Relaxed structures from a DFT study of Cl substituting for Ru at the Σ5 (310)[001] symmetric tilt grain boundary in CsCl-type RuAl

They can include metastable forms and reference structures, such as a clean host or a free molecule. Learned potentials proposed many of the starting structures, and made any amorphous part.

A periodic cell (Al78ClRu77), relaxed in r2SCAN with the first 24 atoms held:
156
Lattice="8.9491 0 0 0 9.4332 0 0 0 25.0331" pbc="T T T"
Ru 1.492 8.683 0.612
Ru 4.475 8.683 0.612
Ru 7.458 8.683 0.612
Al 0 4.099 0.861
Al 2.983 4.099 0.861
Al 5.966 4.099 0.861
Ru 1.492 5.923 1.692
Ru 4.475 5.923 1.692
Ru 7.458 5.923 1.692
Al 0 0.98 1.961
Al 2.983 0.98 1.961
Al 5.966 0.98 1.961
Al 0 8.631 23.527
Al 2.983 8.631 23.527
Al 5.966 8.631 23.527
Ru 1.492 3.82 23.87
Ru 4.475 3.82 23.87
Ru 7.458 3.82 23.87
Al 0 1.786 24.472
Al 2.983 1.786 24.472
Al 5.966 1.786 24.472
Ru 0 6.539 24.729
Ru 2.983 6.539 24.729
Ru 5.966 6.539 24.729
Ru 1.492 2.967 2.54
Ru 4.475 2.966 2.538
Ru 7.458 2.967 2.54
Al 0 7.758 2.624
Al 2.986 7.758 2.627
Al 5.964 7.758 2.627
Al 0 4.827 3.613
Al 2.983 4.83 3.612
Al 5.967 4.829 3.612
Ru 1.492 0.116 3.682
Ru 4.474 0.118 3.683
Ru 7.457 0.116 3.682
Al 0.001 2.052 4.529
Al 2.987 2.055 4.528
Al 5.963 2.055 4.528
Ru 1.492 6.742 4.479
Ru 4.475 6.74 4.484
Ru 7.458 6.742 4.479
Ru 1.492 3.903 5.473
Ru 4.475 3.91 5.474
Ru 7.458 3.903 5.473
Al 0 8.587 5.54
Al 2.986 8.584 5.542
Al 5.964 8.584 5.542
Ru 1.5 1.081 6.411
Ru 4.476 1.085 6.427
Ru 7.451 1.081 6.412
Al 0.001 5.831 6.353
Al 2.974 5.827 6.363
Al 5.977 5.827 6.363
Al 0.002 2.944 7.363
Al 2.999 2.958 7.364
Al 5.953 2.958 7.365
Ru 1.492 7.666 7.397
Ru 4.476 7.664 7.397
Ru 7.46 7.666 7.396
Ru 1.467 4.88 8.236
Ru 4.477 4.893 8.226
Ru 7.486 4.88 8.236
Al 0.002 0.155 8.262
Al 3.003 0.155 8.294
Al 5.95 0.155 8.294
Ru 1.518 2.051 9.272
Ru 7.437 2.051 9.271
Al 0.002 6.672 9.311
Al 2.981 6.685 9.283
Al 5.971 6.685 9.283
Ru 4.477 2.082 9.404
Al 2.957 4.035 9.973
Al 5.996 4.035 9.972
Al 0.003 3.948 10.114
Ru 1.489 8.568 10.159
Ru 4.477 8.551 10.188
Ru 7.465 8.568 10.16
Al 0.003 0.952 10.877
Al 2.958 0.882 11.008
Al 5.996 0.882 11.008
Ru 1.513 5.72 11.316
Ru 4.476 5.656 11.325
Ru 7.44 5.719 11.316
Al 2.966 7.745 11.965
Al 5.987 7.745 11.964
Al 0.003 7.777 11.963
Ru 3.236 3.001 12.139
Ru 5.717 3.002 12.138
Cl 0.003 2.341 12.758
Ru 1.528 0.42 13.094
Ru 7.426 0.423 13.094
Ru 4.477 0.69 13.128
Al 0.003 5.354 13.324
Al 2.989 5.303 13.363
Al 5.965 5.304 13.363
Ru 1.5 3.437 14.163
Ru 7.454 3.437 14.161
Ru 4.478 3.443 14.32
Al 0.002 8.344 14.519
Al 3.011 8.346 14.516
Al 5.943 8.346 14.516
Ru 1.495 6.378 15.093
Ru 4.477 6.385 15.087
Ru 7.46 6.378 15.093
Al 2.965 1.596 15.157
Al 5.989 1.596 15.157
Al 0.002 1.625 15.35
Al 0.002 4.526 16.12
Al 2.971 4.556 16.157
Al 5.982 4.556 16.157
Ru 1.499 9.251 16.223
Ru 4.477 9.274 16.229
Ru 7.455 9.251 16.223
Ru 4.476 2.649 17.026
Ru 1.515 2.665 17.046
Ru 7.439 2.666 17.045
Al 0.002 7.335 17.083
Al 2.983 7.337 17.086
Al 5.97 7.337 17.086
Ru 1.487 5.499 18.018
Ru 4.476 5.504 18.019
Ru 7.466 5.499 18.018
Al 0.001 0.827 18.086
Al 2.982 0.822 18.088
Al 5.97 0.823 18.087
Al 0.001 3.594 18.909
Al 2.991 3.599 18.916
Al 5.96 3.599 18.915
Ru 1.49 8.345 18.971
Ru 4.476 8.342 18.965
Ru 7.46 8.345 18.971
Ru 1.492 1.772 19.938
Ru 4.475 1.772 19.941
Ru 7.459 1.772 19.938
Al 0.001 6.503 19.921
Al 2.982 6.503 19.917
Al 5.969 6.503 19.917
Ru 1.492 4.584 20.773
Ru 4.475 4.582 20.776
Ru 7.458 4.584 20.773
Al 0.001 9.291 20.83
Al 2.983 9.29 20.827
Al 5.967 9.29 20.827
Al 0.001 2.808 21.82
Al 2.981 2.808 21.821
Al 5.969 2.808 21.821
Ru 1.492 7.429 21.881
Ru 4.475 7.43 21.88
Ru 7.458 7.429 21.881
Al 0 5.473 22.538
Al 2.982 5.474 22.538
Al 5.968 5.474 22.538
Ru 1.492 0.945 22.706
Ru 4.475 0.944 22.705
Ru 7.457 0.944 22.705

A periodic cell (Al78ClRu77), relaxed in r2SCAN with the first 24 atoms held:
156
Lattice="8.9491 0 0 0 9.4332 0 0 0 25.0331" pbc="T T T"
Ru 1.492 8.683 0.612
Ru 4.475 8.683 0.612
Ru 7.458 8.683 0.612
Al 0 4.099 0.861
Al 2.983 4.099 0.861
Al 5.966 4.099 0.861
Ru 1.492 5.923 1.692
Ru 4.475 5.923 1.692
Ru 7.458 5.923 1.692
Al 0 0.98 1.961
Al 2.983 0.98 1.961
Al 5.966 0.98 1.961
Al 0 8.631 23.527
Al 2.983 8.631 23.527
Al 5.966 8.631 23.527
Ru 1.492 3.82 23.87
Ru 4.475 3.82 23.87
Ru 7.458 3.82 23.87
Al 0 1.786 24.472
Al 2.983 1.786 24.472
Al 5.966 1.786 24.472
Ru 0 6.539 24.729
Ru 2.983 6.539 24.729
Ru 5.966 6.539 24.729
Ru 1.492 2.96 2.536
Ru 4.474 2.96 2.533
Ru 7.458 2.96 2.533
Al 0.001 7.756 2.622
Al 2.983 7.756 2.622
Al 5.966 7.756 2.619
Al 0.001 4.814 3.611
Al 2.983 4.814 3.612
Al 5.966 4.814 3.61
Ru 1.492 0.108 3.679
Ru 4.476 0.107 3.678
Ru 7.457 0.107 3.678
Al 0 2.039 4.526
Al 2.984 2.039 4.526
Al 5.967 2.038 4.527
Ru 1.491 6.726 4.471
Ru 4.475 6.729 4.468
Ru 7.457 6.729 4.468
Ru 1.492 3.883 5.472
Ru 4.477 3.882 5.47
Ru 7.457 3.882 5.47
Al 0 8.568 5.532
Al 2.984 8.567 5.532
Al 5.967 8.569 5.535
Al 2.992 5.81 6.342
Al 5.967 5.815 6.34
Al 8.943 5.81 6.342
Ru 1.493 1.058 6.418
Ru 4.474 1.057 6.418
Ru 7.462 1.058 6.418
Al 2.988 2.91 7.37
Al 5.968 2.905 7.369
Al 8.948 2.91 7.37
Ru 1.493 7.637 7.377
Ru 4.476 7.645 7.387
Ru 7.459 7.645 7.387
Ru 4.486 4.848 8.204
Ru 7.451 4.848 8.204
Ru 1.494 4.861 8.202
Al 0.002 0.129 8.282
Al 2.985 0.13 8.282
Al 5.968 0.138 8.286
Ru 1.494 2.014 9.339
Ru 4.471 2.021 9.336
Ru 7.466 2.02 9.336
Al 3.002 6.635 9.273
Al 5.968 6.633 9.268
Al 8.935 6.635 9.273
Al 0.009 4.011 9.95
Al 2.978 4.011 9.951
Al 5.969 3.964 9.996
Ru 1.494 8.476 10.159
Ru 4.49 8.499 10.159
Ru 7.447 8.499 10.158
Al 3.014 0.794 10.961
Al 5.969 0.843 10.991
Al 8.923 0.794 10.96
Ru 4.501 5.641 11.302
Ru 7.435 5.641 11.301
Ru 1.493 5.679 11.33
Al 3.037 7.662 11.958
Al 5.969 7.71 11.977
Al 8.899 7.663 11.958
Ru 3.23 2.961 12.084
Ru 8.704 2.961 12.082
Ru 5.968 2.921 12.223
Cl 1.493 1.697 12.906
Ru 7.417 0.549 13.116
Ru 4.522 0.554 13.117
Al 3.032 5.297 13.346
Al 8.904 5.298 13.346
Al 5.968 5.327 13.38
Ru 1.493 3.536 14.237
Ru 4.506 3.452 14.27
Ru 7.43 3.453 14.269
Al 2.995 8.435 14.488
Al 5.968 8.365 14.522
Al 8.942 8.434 14.488
Ru 1.494 6.472 14.982
Ru 4.476 6.417 15.099
Ru 7.461 6.416 15.1
Al 5.969 1.606 15.181
Al 3.056 1.673 15.297
Al 8.88 1.672 15.297
Al 0.014 4.59 16.145
Al 2.974 4.59 16.144
Al 5.967 4.598 16.159
Ru 1.494 9.309 16.245
Ru 4.476 9.273 16.239
Ru 7.461 9.272 16.24
Ru 1.494 2.672 17.034
Ru 4.507 2.696 17.066
Ru 7.429 2.696 17.065
Al 0.012 7.351 17.057
Al 2.974 7.352 17.057
Al 5.967 7.355 17.093
Ru 1.494 5.527 18.016
Ru 4.468 5.526 18.023
Ru 7.467 5.526 18.023
Al 5.968 0.836 18.095
Al 3.006 0.86 18.101
Al 8.93 0.86 18.101
Al 0.003 3.614 18.913
Al 2.982 3.614 18.914
Al 5.967 3.632 18.941
Ru 1.492 8.36 18.963
Ru 4.47 8.359 18.971
Ru 7.463 8.358 18.971
Ru 1.492 1.786 19.943
Al 0.002 6.518 19.92
Al 2.983 6.519 19.92
Al 5.966 6.515 19.919
Ru 4.48 1.789 19.953
Ru 7.454 1.789 19.953
Ru 1.492 4.595 20.774
Ru 4.471 4.595 20.782
Ru 7.462 4.595 20.782
Al 0.001 9.302 20.829
Al 2.982 9.302 20.829
Al 5.966 9.296 20.828
Al 0.003 2.816 21.825
Al 2.981 2.816 21.825
Al 5.966 2.821 21.832
Ru 1.492 7.44 21.875
Ru 4.475 7.437 21.88
Ru 7.458 7.437 21.88
Al 0.004 5.482 22.54
Al 2.98 5.482 22.54
Al 5.966 5.481 22.541
Ru 1.492 0.947 22.707
Ru 4.475 0.947 22.708
Ru 7.457 0.947 22.707

A periodic cell (Al78ClRu77), relaxed in r2SCAN with the first 24 atoms held:
156
Lattice="8.9491 0 0 0 9.4332 0 0 0 25.0331" pbc="T T T"
Ru 1.492 8.683 0.612
Ru 4.475 8.683 0.612
Ru 7.458 8.683 0.612
Al 0 4.099 0.861
Al 2.983 4.099 0.861
Al 5.966 4.099 0.861
Ru 1.492 5.923 1.692
Ru 4.475 5.923 1.692
Ru 7.458 5.923 1.692
Al 0 0.98 1.961
Al 2.983 0.98 1.961
Al 5.966 0.98 1.961
Al 0 8.631 23.527
Al 2.983 8.631 23.527
Al 5.966 8.631 23.527
Ru 1.492 3.82 23.87
Ru 4.475 3.82 23.87
Ru 7.458 3.82 23.87
Al 0 1.786 24.472
Al 2.983 1.786 24.472
Al 5.966 1.786 24.472
Ru 0 6.539 24.729
Ru 2.983 6.539 24.729
Ru 5.966 6.539 24.729
Ru 1.492 2.962 2.537
Ru 4.475 2.963 2.537
Ru 7.458 2.963 2.537
Al 0.001 7.761 2.621
Al 2.983 7.76 2.621
Al 5.966 7.76 2.62
Al 0 4.82 3.613
Al 2.984 4.82 3.613
Al 5.966 4.821 3.611
Ru 1.492 0.116 3.685
Ru 4.475 0.114 3.682
Ru 7.457 0.115 3.682
Al 0 2.046 4.531
Al 2.985 2.046 4.532
Al 5.966 2.044 4.533
Ru 1.492 6.738 4.468
Ru 4.475 6.74 4.468
Ru 7.458 6.74 4.468
Ru 1.492 3.896 5.471
Ru 4.478 3.893 5.474
Ru 7.455 3.893 5.473
Al -0.001 8.58 5.539
Al 2.985 8.581 5.539
Al 5.966 8.58 5.54
Al 2.996 5.831 6.334
Al 5.967 5.836 6.334
Al 8.939 5.832 6.334
Ru 1.493 1.072 6.431
Ru 4.475 1.067 6.43
Ru 7.46 1.067 6.429
Al 2.996 2.924 7.365
Al 5.968 2.918 7.379
Al 8.94 2.924 7.365
Ru 1.493 7.658 7.387
Ru 4.477 7.663 7.398
Ru 7.458 7.664 7.398
Ru 1.494 4.882 8.172
Ru 4.496 4.877 8.199
Ru 7.441 4.877 8.199
Al 0.006 0.146 8.305
Al 2.981 0.146 8.305
Al 5.967 0.146 8.305
Al 2.988 6.668 9.271
Al 5.968 6.668 9.289
Al 8.947 6.668 9.27
Ru 1.494 2.043 9.353
Ru 4.473 2.035 9.353
Ru 7.464 2.034 9.352
Al 0.007 4.032 9.895
Al 2.981 4.033 9.896
Al 5.969 3.989 10.015
Ru 1.494 8.52 10.17
Ru 4.471 8.53 10.182
Ru 7.465 8.531 10.181
Al 0.014 0.845 11.046
Al 2.974 0.845 11.046
Al 5.969 0.843 11.014
Ru 1.493 5.588 11.31
Ru 4.473 5.681 11.301
Ru 7.465 5.681 11.301
Ru 3.361 3.077 12.034
Ru 8.572 3.077 12.032
Al 0.017 7.653 11.968
Al 2.969 7.652 11.968
Al 5.969 7.707 11.958
Ru 5.966 2.918 12.258
Ru 1.494 0.031 13.106
Ru 4.504 0.707 13.16
Ru 7.433 0.701 13.158
Cl 1.491 2.419 13.161
Al 0.005 5.233 13.383
Al 2.982 5.234 13.383
Al 5.968 5.329 13.357
Ru 4.535 3.452 14.316
Ru 7.401 3.453 14.315
Al 3.114 8.353 14.524
Al 5.968 8.365 14.51
Al 8.823 8.353 14.524
Ru 1.494 6.471 15.001
Ru 4.482 6.37 15.098
Ru 7.454 6.369 15.098
Al 3.039 1.592 15.227
Al 5.969 1.584 15.211
Al 8.895 1.592 15.227
Al 0.031 4.574 16.136
Al 2.954 4.574 16.136
Al 5.968 4.573 16.201
Ru 1.493 9.282 16.193
Ru 4.498 9.252 16.269
Ru 7.438 9.25 16.269
Ru 1.493 2.656 17.007
Ru 4.466 2.669 17.044
Ru 7.468 2.669 17.044
Al 0.011 7.343 17.08
Al 2.975 7.343 17.08
Al 5.967 7.316 17.093
Ru 1.493 5.502 17.992
Ru 4.465 5.508 18.033
Ru 7.469 5.508 18.033
Al 0.008 0.825 18.082
Al 2.978 0.825 18.082
Al 5.967 0.85 18.109
Al 0.007 3.603 18.906
Al 2.977 3.603 18.907
Al 5.966 3.598 18.915
Ru 1.492 8.347 18.968
Ru 4.474 8.347 18.971
Ru 7.459 8.347 18.971
Ru 1.492 1.775 19.94
Ru 4.469 1.776 19.949
Ru 7.465 1.776 19.949
Al 0.007 6.507 19.919
Al 2.977 6.507 19.918
Al 5.966 6.509 19.923
Ru 1.492 4.587 20.772
Ru 4.474 4.585 20.774
Ru 7.458 4.584 20.774
Al 0.003 9.289 20.828
Al 2.981 9.29 20.828
Al 5.966 9.291 20.829
Al 0.004 2.813 21.823
Al 2.98 2.813 21.823
Al 5.966 2.812 21.824
Ru 1.491 7.43 21.879
Ru 4.474 7.43 21.884
Ru 7.458 7.43 21.884
Al 0.001 5.474 22.538
Al 2.983 5.474 22.538
Al 5.966 5.474 22.538
Ru 1.492 0.945 22.7
Ru 4.475 0.945 22.706
Ru 7.457 0.945 22.706

A periodic cell (Al78ClRu77), relaxed in r2SCAN with the first 24 atoms held:
156
Lattice="8.9491 0 0 0 9.4332 0 0 0 25.0331" pbc="T T T"
Ru 1.492 8.683 0.612
Ru 4.475 8.683 0.612
Ru 7.458 8.683 0.612
Al 0 4.099 0.861
Al 2.983 4.099 0.861
Al 5.966 4.099 0.861
Ru 1.492 5.923 1.692
Ru 4.475 5.923 1.692
Ru 7.458 5.923 1.692
Al 0 0.98 1.961
Al 2.983 0.98 1.961
Al 5.966 0.98 1.961
Al 0 8.631 23.527
Al 2.983 8.631 23.527
Al 5.966 8.631 23.527
Ru 1.492 3.82 23.87
Ru 4.475 3.82 23.87
Ru 7.458 3.82 23.87
Al 0 1.786 24.472
Al 2.983 1.786 24.472
Al 5.966 1.786 24.472
Ru 0 6.539 24.729
Ru 2.983 6.539 24.729
Ru 5.966 6.539 24.729
Ru 1.491 2.959 2.536
Ru 4.474 2.959 2.538
Ru 7.457 2.959 2.538
Al 2.983 7.753 2.625
Al 5.966 7.753 2.624
Al 8.948 7.753 2.625
Al 2.983 4.81 3.615
Al 5.966 4.81 3.615
Al 8.947 4.81 3.615
Ru 1.491 0.104 3.682
Ru 4.474 0.103 3.681
Ru 7.457 0.104 3.681
Al 2.984 2.035 4.529
Al 5.966 2.034 4.53
Al 8.947 2.035 4.53
Ru 1.49 6.72 4.475
Ru 4.475 6.72 4.476
Ru 7.456 6.721 4.477
Ru 1.49 3.874 5.474
Ru 4.475 3.876 5.478
Ru 7.456 3.876 5.48
Al 2.984 8.554 5.538
Al 5.966 8.555 5.54
Al 8.945 8.556 5.538
Ru 1.492 1.045 6.415
Ru 4.476 1.045 6.418
Ru 7.455 1.046 6.419
Al 2.985 5.801 6.351
Al 5.967 5.799 6.357
Al 8.944 5.8 6.352
Al 2.983 2.893 7.374
Al 5.966 2.894 7.378
Al 8.947 2.892 7.375
Ru 1.489 7.627 7.39
Ru 4.476 7.627 7.395
Ru 7.457 7.628 7.398
Ru 1.489 4.831 8.209
Ru 4.474 4.832 8.221
Ru 7.457 4.831 8.228
Al 2.987 0.118 8.282
Al 5.966 0.116 8.29
Al 8.945 0.124 8.282
Ru 1.496 1.991 9.331
Ru 4.475 1.988 9.332
Ru 7.454 1.992 9.341
Al 2.978 6.615 9.273
Al 5.97 6.614 9.284
Al 8.944 6.61 9.282
Al 0.005 3.95 9.983
Al 2.977 3.954 9.981
Al 5.963 3.959 9.989
Ru 1.485 8.495 10.131
Ru 4.476 8.477 10.173
Ru 7.464 8.482 10.174
Al 0.006 0.82 11
Al 2.981 0.794 10.993
Al 5.969 0.811 10.99
Ru 1.474 5.625 11.312
Ru 4.461 5.626 11.307
Ru 7.465 5.584 11.376
Al 2.92 7.649 11.926
Al 5.983 7.639 11.929
Al 0.048 7.669 11.944
Ru 2.939 2.889 12.156
Ru 6.006 2.931 12.181
Ru 8.908 2.925 12.183
Ru 1.483 0.41 13.072
Ru 7.433 0.803 13.119
Ru 4.508 0.851 13.101
Al 2.953 5.253 13.286
Al 5.89 5.329 13.371
Al 0.065 5.386 13.425
Ru 1.466 3.458 14.167
Ru 4.443 3.494 14.198
Ru 7.464 3.531 14.202
Al 5.946 8.45 14.448
Al 8.819 8.414 14.429
Al 3.167 8.582 14.359
Ru 7.372 6.442 15.036
Al 8.947 1.63 15.12
Al 2.965 1.668 15.141
Al 5.976 1.703 15.142
Ru 4.352 6.465 15.1
Cl 1.916 6.716 15.438
Al 8.902 4.534 16.142
Al 5.939 4.559 16.142
Al 3.037 4.402 16.171
Ru 1.511 9.237 16.157
Ru 4.488 9.325 16.208
Ru 7.439 9.307 16.187
Ru 1.47 2.643 16.989
Ru 4.497 2.639 17.044
Ru 7.449 2.671 17.013
Al 5.956 7.402 17.099
Al 8.805 7.451 17.182
Al 3.142 7.53 17.316
Ru 4.45 5.531 17.993
Ru 7.446 5.533 17.979
Ru 1.512 5.565 17.963
Al 2.973 0.839 18.082
Al 5.988 0.849 18.093
Al 8.944 0.83 18.056
Al 0.002 3.629 18.872
Al 2.971 3.603 18.884
Al 5.972 3.622 18.9
Ru 1.475 8.364 18.969
Ru 7.431 8.387 19.014
Ru 4.524 8.409 19.056
Ru 1.482 1.793 19.919
Ru 4.471 1.801 19.935
Ru 7.471 1.806 19.929
Al 2.996 6.537 19.935
Al 5.971 6.503 19.918
Al 8.929 6.519 19.91
Ru 1.49 4.614 20.732
Ru 4.473 4.594 20.764
Ru 7.459 4.594 20.766
Al 2.969 9.324 20.841
Al 8.948 9.319 20.841
Al 5.984 9.346 20.877
Al 0.011 2.825 21.813
Al 2.971 2.821 21.809
Al 5.967 2.818 21.817
Ru 1.489 7.445 21.872
Ru 4.477 7.443 21.886
Ru 7.458 7.44 21.884
Al 0.006 5.481 22.529
Al 2.978 5.481 22.53
Al 5.965 5.478 22.534
Ru 1.491 0.954 22.709
Ru 4.472 0.956 22.712
Ru 7.461 0.957 22.713

A periodic cell (Al78ClRu77), relaxed in r2SCAN with the first 24 atoms held:
156
Lattice="8.9491 0 0 0 9.4332 0 0 0 25.0331" pbc="T T T"
Ru 1.492 8.683 0.612
Ru 4.475 8.683 0.612
Ru 7.458 8.683 0.612
Al 0 4.099 0.861
Al 2.983 4.099 0.861
Al 5.966 4.099 0.861
Ru 1.492 5.923 1.692
Ru 4.475 5.923 1.692
Ru 7.458 5.923 1.692
Al 0 0.98 1.961
Al 2.983 0.98 1.961
Al 5.966 0.98 1.961
Al 0 8.631 23.527
Al 2.983 8.631 23.527
Al 5.966 8.631 23.527
Ru 1.492 3.82 23.87
Ru 4.475 3.82 23.87
Ru 7.458 3.82 23.87
Al 0 1.786 24.472
Al 2.983 1.786 24.472
Al 5.966 1.786 24.472
Ru 0 6.539 24.729
Ru 2.983 6.539 24.729
Ru 5.966 6.539 24.729
Ru 1.491 2.962 2.54
Ru 4.474 2.961 2.537
Ru 7.458 2.96 2.537
Al 0.003 7.751 2.626
Al 2.981 7.751 2.626
Al 5.965 7.754 2.62
Al 0.003 4.812 3.616
Al 2.981 4.814 3.615
Al 5.966 4.811 3.612
Ru 1.492 0.106 3.674
Ru 4.47 0.108 3.667
Ru 7.46 0.106 3.67
Al 0.003 2.035 4.53
Al 2.982 2.035 4.528
Al 5.965 2.031 4.529
Ru 1.493 6.72 4.48
Ru 4.478 6.72 4.47
Ru 7.453 6.722 4.469
Ru 1.496 3.875 5.477
Ru 4.474 3.874 5.472
Ru 7.454 3.875 5.471
Al 0.01 8.564 5.524
Al 2.984 8.562 5.524
Al 5.953 8.58 5.492
Al 8.93 5.805 6.338
Ru 1.499 1.048 6.422
Ru 7.459 1.049 6.411
Ru 4.466 1.052 6.418
Al 3.016 5.799 6.353
Al 5.96 5.783 6.36
Ru 7.415 7.667 7.328
Al 3.002 2.897 7.386
Al 5.957 2.904 7.374
Al 8.947 2.886 7.365
Ru 1.507 7.618 7.388
Ru 4.498 7.652 7.36
Ru 1.498 4.829 8.206
Ru 7.468 4.826 8.238
Al 0.02 0.107 8.276
Al 2.972 0.106 8.3
Al 5.948 0.145 8.275
Ru 4.484 4.826 8.263
Al 8.857 6.702 9.054
Al 3.067 6.667 9.183
Ru 1.509 1.994 9.332
Ru 7.447 1.981 9.302
Al 5.969 6.632 9.252
Ru 4.472 2.005 9.363
Al 8.926 3.876 9.976
Al 2.991 3.967 10.042
Al 6.001 3.956 10.041
Ru 7.451 8.516 10.14
Ru 4.482 8.508 10.157
Ru 1.459 8.427 10.294
Al 2.957 0.815 10.993
Al 5.971 0.84 10.995
Al 0.014 0.884 10.951
Ru 7.579 5.728 11.329
Cl 1.022 6.177 11.319
Ru 4.538 5.633 11.402
Al 5.962 7.697 11.941
Al 3.231 7.79 12.066
Ru 3.067 2.873 12.238
Ru 8.866 2.891 12.25
Al 8.654 8.047 12.161
Ru 5.941 2.89 12.252
Ru 1.472 0.698 13.129
Ru 4.468 0.675 13.122
Ru 7.452 0.717 13.145
Al 2.941 5.317 13.348
Al 6.042 5.337 13.388
Al 8.936 5.311 13.49
Ru 1.49 3.48 14.213
Ru 4.482 3.508 14.252
Ru 7.445 3.472 14.279
Al 2.942 8.406 14.531
Al 5.975 8.404 14.495
Al 0.051 8.403 14.594
Ru 1.504 6.423 15.137
Ru 4.476 6.43 15.058
Ru 7.472 6.446 15.13
Al 0.009 1.648 15.18
Al 5.951 1.643 15.174
Al 2.988 1.654 15.156
Al 0.012 4.579 16.189
Al 2.979 4.589 16.164
Al 5.966 4.608 16.177
Ru 4.475 9.297 16.21
Ru 7.454 9.305 16.229
Ru 1.507 9.313 16.266
Ru 1.499 2.682 17.034
Ru 4.476 2.692 17.019
Ru 7.455 2.684 17.03
Al 0.005 7.375 17.115
Al 2.998 7.37 17.092
Al 5.959 7.374 17.079
Ru 1.498 5.527 18.049
Ru 4.475 5.534 18.026
Ru 7.459 5.536 18.037
Al 3.002 0.863 18.097
Al 5.96 0.857 18.084
Al 8.944 0.861 18.098
Al 2.99 3.613 18.91
Al 5.965 3.617 18.906
Al 8.947 3.613 18.91
Ru 1.498 8.375 18.976
Ru 4.478 8.371 18.968
Ru 7.454 8.373 18.97
Ru 1.493 1.792 19.948
Ru 4.48 1.794 19.945
Ru 7.455 1.793 19.946
Al 0 6.53 19.93
Al 2.989 6.529 19.929
Al 5.965 6.526 19.924
Ru 1.492 4.595 20.776
Ru 4.476 4.597 20.774
Ru 7.458 4.596 20.774
Al -0.001 9.304 20.831
Al 2.987 9.306 20.832
Al 5.966 9.305 20.832
Al -0.001 2.819 21.826
Al 2.986 2.819 21.826
Al 5.966 2.82 21.828
Ru 1.492 7.439 21.884
Ru 4.475 7.439 21.883
Ru 7.458 7.439 21.882
Al 0 5.479 22.54
Al 2.984 5.479 22.54
Al 5.967 5.481 22.539
Ru 1.492 0.949 22.706
Ru 4.475 0.949 22.707
Ru 7.458 0.948 22.707
